Relaxed structures: I4/mmm Gd2BiO2(001) on P63/mmc C(0001)

5 cells of Gd2BiO2(001) on 15 of C(0001), with [120] along [7-5-20]; the film is strained by +4.0% and +0.0% in the plane and −0.9% along its normal. The learned potential PET-MAD placed the film on the substrate, for up to three pairs of terminations. DFT then relaxed up to 6 Å on each side of the interface, with the rest of the substrate held and the rest of the film rigid, and the same atoms of each slab alone.

The interface (10 Bi, 120 C, 20 Gd and 20 O atoms), relaxed in r2SCAN+rVV10:
170
Lattice="-2.456 8.5078 0 -8.596 -2.1269 0 0 0 38.4" pbc="T T F"
C -8.615 -0.713 7.349
C -6.159 -0.713 7.349
C -3.703 -0.713 7.349
C -7.387 -0.005 7.349
C -4.931 -0.005 7.349
C -2.475 -0.005 7.349
C -0.019 -0.005 7.349
C -7.387 1.413 7.349
C -4.931 1.414 7.349
C -2.475 1.414 7.349
C -8.615 2.122 7.349
C -6.159 2.122 7.349
C -3.703 2.122 7.349
C -1.247 2.122 7.349
C -8.615 3.541 7.349
C -6.159 3.54 7.349
C -3.703 3.541 7.349
C -1.247 3.541 7.349
C -9.843 4.249 7.349
C -7.387 4.249 7.349
C -4.931 4.249 7.349
C -2.475 4.249 7.349
C -9.843 5.668 7.349
C -7.387 5.668 7.349
C -4.931 5.668 7.349
C -2.475 5.668 7.349
C -8.615 6.376 7.349
C -6.159 6.376 7.349
C -3.703 6.376 7.349
C -3.703 7.794 7.349
C -7.374 -1.42 10.853
C -7.374 -0.002 10.853
C -4.918 -0.002 10.853
C -2.462 -0.002 10.853
C -0.006 -0.002 10.853
C -8.602 0.707 10.853
C -6.146 0.707 10.853
C -3.69 0.707 10.853
C -1.234 0.707 10.853
C -8.602 2.125 10.853
C -6.146 2.125 10.853
C -3.69 2.125 10.853
C -1.234 2.125 10.853
C -9.83 2.834 10.853
C -7.374 2.834 10.853
C -4.918 2.834 10.853
C -2.462 2.834 10.853
C -9.83 4.252 10.853
C -7.374 4.252 10.853
C -4.918 4.252 10.853
C -2.462 4.252 10.853
C -8.602 4.961 10.853
C -6.146 4.961 10.853
C -3.69 4.961 10.853
C -8.602 6.379 10.853
C -6.146 6.379 10.853
C -3.69 6.379 10.853
C -7.374 7.088 10.853
C -4.918 7.088 10.853
C -2.462 7.088 10.853
C -8.657 -0.654 14.171
C -6.199 -0.653 14.171
C -3.746 -0.656 14.172
C -7.43 0.055 14.169
C -4.974 0.059 14.168
C -2.52 0.054 14.172
C -0.06 0.056 14.174
C -7.428 1.472 14.165
C -4.971 1.475 14.166
C -2.513 1.471 14.169
C -8.655 2.186 14.165
C -6.202 2.183 14.162
C -3.743 2.182 14.166
C -1.29 2.185 14.167
C -8.654 3.603 14.167
C -6.198 3.6 14.164
C -3.744 3.599 14.165
C -1.284 3.602 14.165
C -9.887 4.309 14.17
C -7.427 4.311 14.166
C -4.973 4.311 14.165
C -2.517 4.308 14.165
C -9.883 5.725 14.172
C -7.429 5.728 14.17
C -4.97 5.728 14.171
C -2.517 5.724 14.17
C -8.659 6.438 14.171
C -6.201 6.435 14.171
C -3.744 6.439 14.172
C -3.743 7.856 14.175
C -7.337 0.022 17.541
C -4.881 0.023 17.506
C -8.567 0.73 17.499
C -6.113 0.731 17.513
C -3.655 0.736 17.516
C -1.197 0.73 17.541
C -8.565 2.147 17.506
C -6.105 2.147 17.451
C -1.2 2.148 17.464
C -3.653 2.151 17.52
C -9.791 2.857 17.521
C -7.338 2.858 17.459
C -4.879 2.86 17.496
C -2.429 2.861 17.505
C -9.788 4.272 17.511
C -7.331 4.274 17.505
C -4.881 4.277 17.491
C -2.423 4.278 17.5
C -8.562 4.984 17.49
C -6.111 4.986 17.528
C -3.654 4.989 17.455
C -8.566 6.403 17.518
C -6.11 6.403 17.542
C -3.652 6.407 17.544
C -7.338 7.112 17.518
C -8.564 -2.107 17.572
C -7.338 -1.396 17.557
C -2.426 0.022 17.553
C -4.883 7.113 17.562
C -2.421 7.112 17.561
Gd -3.912 -0.545 19.992
Gd -0.975 2.021 20.033
Gd -6.636 2.445 20.006
Gd -3.689 4.987 20.029
Gd -9.364 5.435 20.004
O -5.27 0.954 20.942
O -8.002 3.936 20.944
O -8.233 -1.591 20.992
O -2.453 0.739 21.028
O -8.094 1.172 21.036
O -2.332 3.505 20.975
O -5.171 3.715 21.03
O -2.223 6.273 21.035
O -5.037 6.476 20.976
O -7.863 6.698 21.003
Gd -6.738 -0.319 22.191
Gd -3.812 2.22 22.193
Gd -9.455 2.665 22.197
Gd -6.527 5.209 22.186
Gd -3.569 7.759 22.207
Bi -3.933 -0.535 24.275
Bi -0.985 2.018 24.275
Bi -6.634 2.443 24.275
Bi -3.687 4.995 24.275
Bi -9.336 5.421 24.275
Gd -6.762 -0.323 26.448
Gd -3.814 2.229 26.448
Gd -9.463 2.654 26.448
Gd -6.516 5.207 26.448
Gd -3.569 7.759 26.448
O -8.233 -1.601 27.528
O -2.461 0.74 27.48
O -5.286 0.951 27.528
O -8.11 1.165 27.48
O -2.338 3.504 27.528
O -5.163 3.717 27.48
O -7.987 3.929 27.528
O -2.216 6.27 27.48
O -5.04 6.481 27.528
O -7.864 6.695 27.48
Gd -3.935 -0.538 28.566
Gd -0.988 2.014 28.566
Gd -6.637 2.439 28.566
Gd -3.689 4.992 28.566
Gd -9.338 5.417 28.566
Bi -6.765 -0.314 31.015
Bi -3.818 2.239 31.015
Bi -9.467 2.664 31.015
Bi -6.519 5.216 31.015
Bi -3.572 7.769 31.015

The strained slab of I4/mmm Gd2BiO2(001) alone (10 Bi, 20 Gd and 20 O atoms), relaxed in r2SCAN+rVV10:
50
Lattice="-2.456 8.5078 0 -8.596 -2.1269 0 0 0 24" pbc="T T F"
Gd -3.926 -0.546 6.492
Gd -0.979 2.006 6.492
Gd -6.628 2.431 6.492
Gd -3.681 4.984 6.492
Gd -9.33 5.409 6.492
O -8.225 -1.61 7.4
O -5.277 0.943 7.4
O -2.33 3.495 7.4
O -7.979 3.92 7.4
O -5.032 6.473 7.4
O -2.453 0.73 7.464
O -8.102 1.155 7.464
O -5.155 3.708 7.464
O -2.207 6.26 7.464
O -7.856 6.685 7.464
Gd -6.751 -0.334 8.666
Gd -3.804 2.219 8.666
Gd -9.453 2.644 8.666
Gd -6.505 5.196 8.666
Gd -3.558 7.749 8.666
Bi -3.928 -0.546 10.687
Bi -0.981 2.006 10.687
Bi -6.629 2.432 10.687
Bi -3.682 4.984 10.687
Bi -9.331 5.409 10.687
Gd -6.757 -0.335 12.86
Gd -3.81 2.217 12.86
Gd -9.458 2.643 12.86
Gd -6.511 5.195 12.86
Gd -3.564 7.748 12.86
O -8.228 -1.612 13.94
O -2.457 0.728 13.892
O -5.281 0.94 13.94
O -8.105 1.153 13.892
O -2.334 3.492 13.94
O -5.158 3.706 13.892
O -7.983 3.918 13.94
O -2.211 6.258 13.892
O -5.035 6.47 13.94
O -7.86 6.684 13.892
Gd -3.93 -0.55 14.978
Gd -0.983 2.002 14.978
Gd -6.632 2.428 14.978
Gd -3.685 4.98 14.978
Gd -9.334 5.406 14.978
Bi -6.76 -0.325 17.427
Bi -3.813 2.227 17.427
Bi -9.462 2.652 17.427
Bi -6.515 5.205 17.427
Bi -3.568 7.757 17.427

The interface (10 Bi, 120 C, 20 Gd and 20 O atoms), relaxed in r2SCAN+rVV10:
170
Lattice="-2.456 8.5078 0 -8.596 -2.1269 0 0 0 38.4" pbc="T T F"
C -8.615 -0.713 6.699
C -6.159 -0.713 6.699
C -3.703 -0.713 6.699
C -7.387 -0.005 6.699
C -4.931 -0.005 6.699
C -2.475 -0.005 6.699
C -0.019 -0.005 6.699
C -7.387 1.413 6.699
C -4.931 1.414 6.699
C -2.475 1.414 6.699
C -8.615 2.122 6.699
C -6.159 2.122 6.699
C -3.703 2.122 6.699
C -1.247 2.122 6.699
C -8.615 3.541 6.699
C -6.159 3.54 6.699
C -3.703 3.541 6.699
C -1.247 3.541 6.699
C -9.843 4.249 6.699
C -7.387 4.249 6.699
C -4.931 4.249 6.699
C -2.475 4.249 6.699
C -9.843 5.668 6.699
C -7.387 5.668 6.699
C -4.931 5.668 6.699
C -2.475 5.668 6.699
C -8.615 6.376 6.699
C -6.159 6.376 6.699
C -3.703 6.376 6.699
C -3.703 7.794 6.699
C -7.374 -1.42 10.202
C -7.374 -0.002 10.202
C -4.918 -0.002 10.202
C -2.462 -0.002 10.202
C -0.006 -0.002 10.202
C -8.602 0.707 10.202
C -6.146 0.707 10.202
C -3.69 0.707 10.202
C -1.234 0.707 10.202
C -8.602 2.125 10.202
C -6.146 2.125 10.202
C -3.69 2.125 10.202
C -1.234 2.125 10.202
C -9.83 2.834 10.202
C -7.374 2.834 10.202
C -4.918 2.834 10.202
C -2.462 2.834 10.202
C -9.83 4.252 10.202
C -7.374 4.252 10.202
C -4.918 4.252 10.202
C -2.462 4.252 10.202
C -8.602 4.961 10.202
C -6.146 4.961 10.202
C -3.69 4.961 10.202
C -8.602 6.379 10.202
C -6.146 6.379 10.202
C -3.69 6.379 10.202
C -7.374 7.088 10.202
C -4.918 7.088 10.202
C -2.462 7.088 10.202
C -8.656 -0.685 13.529
C -6.201 -0.684 13.529
C -3.744 -0.683 13.53
C -7.431 0.026 13.529
C -4.975 0.026 13.53
C -2.518 0.026 13.531
C -0.063 0.025 13.53
C -7.427 1.443 13.527
C -4.971 1.443 13.529
C -2.516 1.443 13.53
C -8.658 2.152 13.526
C -6.202 2.154 13.528
C -3.746 2.154 13.529
C -1.29 2.154 13.529
C -8.656 3.569 13.526
C -6.2 3.571 13.527
C -3.745 3.571 13.528
C -1.289 3.57 13.527
C -9.886 4.279 13.527
C -7.431 4.281 13.527
C -4.974 4.282 13.528
C -2.519 4.281 13.527
C -9.885 5.695 13.528
C -7.429 5.697 13.528
C -4.974 5.699 13.529
C -2.517 5.697 13.527
C -8.66 6.407 13.528
C -6.204 6.408 13.529
C -3.747 6.407 13.529
C -3.744 7.823 13.53
C -8.558 0.677 16.848
C -8.556 2.093 16.837
C -9.786 2.804 16.839
C -7.33 2.803 16.842
C -2.418 2.805 16.849
C -9.782 4.22 16.846
C -7.326 4.219 16.842
C -2.416 4.221 16.839
C -8.556 4.93 16.841
C -3.646 4.931 16.847
C -8.554 6.347 16.849
C -7.329 -1.449 16.86
C -7.327 -0.032 16.859
C -4.871 -0.034 16.863
C -2.413 -0.034 16.872
C -6.101 0.678 16.86
C -3.645 0.676 16.868
C -1.188 0.677 16.867
C -6.098 2.094 16.855
C -3.642 2.092 16.863
C -1.187 2.093 16.853
C -4.872 2.804 16.86
C -4.871 4.22 16.853
C -6.102 4.931 16.855
C -11.009 6.346 16.864
C -6.099 6.347 16.861
C -3.643 6.347 16.855
C -7.329 7.058 16.855
C -4.874 7.058 16.867
C -2.418 7.056 16.857
Bi -1.335 3.199 20.432
Bi -7.513 3.015 20.525
Bi -9.179 5.606 20.515
Bi -4.663 -0.673 20.675
Bi -3.755 5.029 20.664
Gd -3.954 7.902 22.948
Gd -7.098 -0.067 22.992
Gd -4.188 2.538 22.974
Gd -9.839 2.925 23.138
Gd -6.909 5.458 23.093
O -2.823 0.976 23.947
O -8.621 -1.38 24.008
O -5.659 1.224 24.09
O -8.469 1.397 24.113
O -5.531 3.95 24.1
O -2.622 6.539 24.137
O -8.257 6.969 24.144
O -2.731 3.727 24.189
O -8.363 4.202 24.239
O -5.396 6.733 24.157
Gd -4.292 -0.245 25.169
Gd -1.358 2.207 25.156
Gd -7 2.672 25.238
Gd -9.745 5.709 25.24
Gd -4.075 5.229 25.25
Bi -7.137 -0.074 27.387
Bi -4.19 2.478 27.387
Bi -9.839 2.904 27.387
Bi -6.892 5.456 27.387
Bi -3.945 8.008 27.387
Gd -4.309 -0.288 29.392
Gd -1.362 2.265 29.392
Gd -7.011 2.69 29.392
Gd -4.064 5.242 29.392
Gd -9.713 5.668 29.392
O -8.607 -1.35 30.579
O -2.833 0.991 30.642
O -5.659 1.202 30.579
O -8.482 1.416 30.642
O -2.712 3.754 30.579
O -5.535 3.969 30.642
O -8.361 4.18 30.579
O -2.588 6.521 30.642
O -5.414 6.732 30.579
O -8.236 6.947 30.642
Gd -7.132 -0.073 31.503
Gd -4.185 2.479 31.503
Gd -9.834 2.905 31.503
Gd -6.887 5.457 31.503
Gd -3.94 8.009 31.503

The strained slab of I4/mmm Gd2BiO2(001) alone (10 Bi, 20 Gd and 20 O atoms), relaxed in r2SCAN+rVV10:
50
Lattice="-2.456 8.5078 0 -8.596 -2.1269 0 0 0 24" pbc="T T F"
Bi -1.329 3.209 6.408
Bi -7.523 3.022 6.509
Bi -9.176 5.609 6.512
Bi -4.658 -0.688 6.682
Bi -3.741 5.033 6.667
Gd -3.946 7.902 8.944
Gd -7.092 -0.067 8.989
Gd -4.18 2.539 8.97
Gd -9.832 2.924 9.133
Gd -6.902 5.457 9.091
O -2.815 0.976 9.938
O -8.614 -1.379 10.002
O -5.653 1.225 10.083
O -8.462 1.397 10.105
O -5.523 3.949 10.094
O -2.613 6.539 10.131
O -8.25 6.969 10.139
O -2.724 3.728 10.181
O -8.357 4.202 10.232
O -5.389 6.733 10.151
Gd -1.351 2.207 11.15
Gd -4.285 -0.244 11.162
Gd -6.993 2.672 11.233
Gd -4.068 5.23 11.245
Gd -9.738 5.709 11.235
Bi -7.128 -0.065 13.371
Bi -4.181 2.487 13.371
Bi -9.83 2.912 13.371
Bi -6.883 5.465 13.371
Bi -3.936 8.017 13.371
Gd -4.3 -0.279 15.376
Gd -1.353 2.273 15.376
Gd -7.002 2.699 15.376
Gd -4.055 5.251 15.376
Gd -9.704 5.677 15.376
O -8.598 -1.341 16.563
O -2.824 1 16.625
O -5.65 1.211 16.563
O -8.473 1.425 16.625
O -2.703 3.763 16.563
O -5.526 3.978 16.625
O -8.352 4.189 16.563
O -2.579 6.53 16.625
O -5.405 6.741 16.563
O -8.227 6.955 16.625
Gd -7.123 -0.064 17.487
Gd -4.176 2.488 17.487
Gd -9.825 2.914 17.487
Gd -6.878 5.466 17.487
Gd -3.931 8.018 17.487
